Relaxed crystal structures

CrNi6Si (P4/mmm), relaxed in r2SCAN:
{"group": "P4/mmm", "cell": {"a": 3.528, "c": 6.909}, "sites": [["Cr", "1a", 0, 0, 0], ["Si", "1d", 0.5, 0.5, 0.5], ["Ni", "1c", 0.5, 0.5, 0], ["Ni", "1b", 0, 0, 0.5], ["Ni", "4i", 0, 0.5, 0.2575]]}

Co3Ni7Si2 (P-3m1), relaxed in r2SCAN:
{"group": "P-3m1", "cell": {"a": 4.899, "c": 6.072}, "sites": [["Ni", "1a", 0, 0, 0], ["Co", "3e", 0.5, 0, 0], ["Si", "2d", "1/3", "2/3", 0.3354], ["Ni", "6i", 0.833, 0.167, 0.3341]]}

VNi3 (I4/mmm), relaxed in r2SCAN:
{"group": "I4/mmm", "cell": {"a": 3.484, "c": 14.353}, "sites": [["V", "4e", 0, 0, 0.1285], ["Ni", "4e", 0, 0, 0.3794], ["Ni", "4c", 0, 0.5, 0], ["Ni", "4d", 0, 0.5, 0.25]]}

CrNi6Si (P4/mmm), no spin, relaxed in r2SCAN:
{"group": "P4/mmm", "cell": {"a": 3.46, "c": 7.009}, "sites": [["Cr", "1a", 0, 0, 0], ["Si", "1d", 0.5, 0.5, 0.5], ["Ni", "1c", 0.5, 0.5, 0], ["Ni", "1b", 0, 0, 0.5], ["Ni", "4i", 0, 0.5, 0.2485]]}
